Relaxed structures: AcOH

In AcOH, every Ac atom was replaced by Y, La or Lu. Each began in the structure of AcOH, and the atoms and the lattice relaxed within its symmetry.

AcOH (R-3m), relaxed in AM05 (VASP):
{"group": "R-3m", "cell": {"a": 4.169, "c": 20.683}, "sites": [["Ac", "6c", 0, 0, 0.2424], ["H", "6c", 0, 0, 0.3709], ["O", "6c", 0, 0, 0.1216]]}

AcOH (R-3m), relaxed in r2SCAN+D3(BJ) (our DFT code):
{"group": "R-3m", "cell": {"a": 4.167, "c": 20.586}, "sites": [["Ac", "6c", 0, 0, 0.2432], ["H", "6c", 0, 0, 0.3707], ["O", "6c", 0, 0, 0.1211]]}

AcOH (R-3m), relaxed in MS0 (VASP):
{"group": "R-3m", "cell": {"a": 4.176, "c": 20.721}, "sites": [["Ac", "6c", 0, 0, 0.2425], ["H", "6c", 0, 0, 0.3709], ["O", "6c", 0, 0, 0.1216]]}

AcOH (R-3m), relaxed in HSE06 (our DFT code):
{"group": "R-3m", "cell": {"a": 4.187, "c": 20.828}, "sites": [["Ac", "6c", 0, 0, 0.2422], ["H", "6c", 0, 0, 0.3707], ["O", "6c", 0, 0, 0.1218]]}

YOH (R-3m), relaxed in r2SCAN (our DFT code):
{"group": "R-3m", "cell": {"a": 3.762, "c": 18.552}, "sites": [["H", "6c", 0, 0, 0.3683], ["O", "6c", 0, 0, 0.1189], ["Y", "6c", 0, 0, 0.2439]]}

YOH (R-3m), relaxed in PBEsol (our DFT code):
{"group": "R-3m", "cell": {"a": 3.736, "c": 18.402}, "sites": [["H", "6c", 0, 0, 0.3684], ["O", "6c", 0, 0, 0.1187], ["Y", "6c", 0, 0, 0.2439]]}

YOH (R-3m), relaxed in AM05 (VASP):
{"group": "R-3m", "cell": {"a": 3.739, "c": 18.438}, "sites": [["H", "6c", 0, 0, 0.3683], ["O", "6c", 0, 0, 0.1188], ["Y", "6c", 0, 0, 0.2438]]}

YOH (R-3m), relaxed in r2SCAN+D3(BJ) (our DFT code):
{"group": "R-3m", "cell": {"a": 3.751, "c": 18.467}, "sites": [["H", "6c", 0, 0, 0.3682], ["O", "6c", 0, 0, 0.1187], ["Y", "6c", 0, 0, 0.2441]]}

YOH (R-3m), relaxed in MS0 (VASP):
{"group": "R-3m", "cell": {"a": 3.76, "c": 18.573}, "sites": [["H", "6c", 0, 0, 0.3681], ["O", "6c", 0, 0, 0.1187], ["Y", "6c", 0, 0, 0.244]]}

YOH (R-3m), relaxed in HSE06 (our DFT code):
{"group": "R-3m", "cell": {"a": 3.754, "c": 18.533}, "sites": [["H", "6c", 0, 0, 0.3682], ["O", "6c", 0, 0, 0.1189], ["Y", "6c", 0, 0, 0.2436]]}

LaOH (R-3m), relaxed in AM05 (VASP):
{"group": "R-3m", "cell": {"a": 4.007, "c": 19.853}, "sites": [["H", "6c", 0, 0, 0.3704], ["La", "6c", 0, 0, 0.2426], ["O", "6c", 0, 0, 0.1206]]}

LaOH (R-3m), relaxed in MS0 (VASP):
{"group": "R-3m", "cell": {"a": 4.025, "c": 19.989}, "sites": [["H", "6c", 0, 0, 0.3703], ["La", "6c", 0, 0, 0.2426], ["O", "6c", 0, 0, 0.1208]]}

LuOH (R-3m), relaxed in AM05 (VASP):
{"group": "R-3m", "cell": {"a": 3.662, "c": 17.965}, "sites": [["H", "6c", 0, 0, 0.3673], ["Lu", "6c", 0, 0, 0.245], ["O", "6c", 0, 0, 0.118]]}

LuOH (R-3m), relaxed in r2SCAN+D3(BJ) (our DFT code):
{"group": "R-3m", "cell": {"a": 3.658, "c": 17.925}, "sites": [["H", "6c", 0, 0, 0.3672], ["Lu", "6c", 0, 0, 0.2452], ["O", "6c", 0, 0, 0.118]]}

LuOH (R-3m), relaxed in MS0 (VASP):
{"group": "R-3m", "cell": {"a": 3.661, "c": 18.016}, "sites": [["H", "6c", 0, 0, 0.3668], ["Lu", "6c", 0, 0, 0.2457], ["O", "6c", 0, 0, 0.1178]]}

LaOH (R-3m), held on the lattice of AcOH, relaxed in r2SCAN (our DFT code):
{"group": "R-3m", "cell": {"a": 4.201, "c": 20.87}, "sites": [["H", "6c", 0, 0, 0.3751], ["La", "6c", 0, 0, 0.2385], ["O", "6c", 0, 0, 0.1243]]}

LaOH (R-3m), held on the lattice of AcOH, relaxed in PBEsol (our DFT code):
{"group": "R-3m", "cell": {"a": 4.163, "c": 20.621}, "sites": [["H", "6c", 0, 0, 0.3746], ["La", "6c", 0, 0, 0.2389], ["O", "6c", 0, 0, 0.1237]]}

LaOH (R-3m), held on the lattice of AcOH, relaxed in AM05 (VASP):
{"group": "R-3m", "cell": {"a": 4.169, "c": 20.683}, "sites": [["H", "6c", 0, 0, 0.3753], ["La", "6c", 0, 0, 0.2384], ["O", "6c", 0, 0, 0.1242]]}

LaOH (R-3m), held on the lattice of AcOH, relaxed in r2SCAN+D3(BJ) (our DFT code):
{"group": "R-3m", "cell": {"a": 4.167, "c": 20.584}, "sites": [["H", "6c", 0, 0, 0.3732], ["La", "6c", 0, 0, 0.2399], ["O", "6c", 0, 0, 0.1231]]}

LaOH (R-3m), held on the lattice of AcOH, relaxed in MS0 (VASP):
{"group": "R-3m", "cell": {"a": 4.177, "c": 20.721}, "sites": [["H", "6c", 0, 0, 0.3751], ["La", "6c", 0, 0, 0.2386], ["O", "6c", 0, 0, 0.1243]]}

LaOH (R-3m), held on the lattice of AcOH, relaxed in HSE06 (our DFT code):
{"group": "R-3m", "cell": {"a": 4.187, "c": 20.828}, "sites": [["H", "6c", 0, 0, 0.3751], ["La", "6c", 0, 0, 0.2383], ["O", "6c", 0, 0, 0.1243]]}
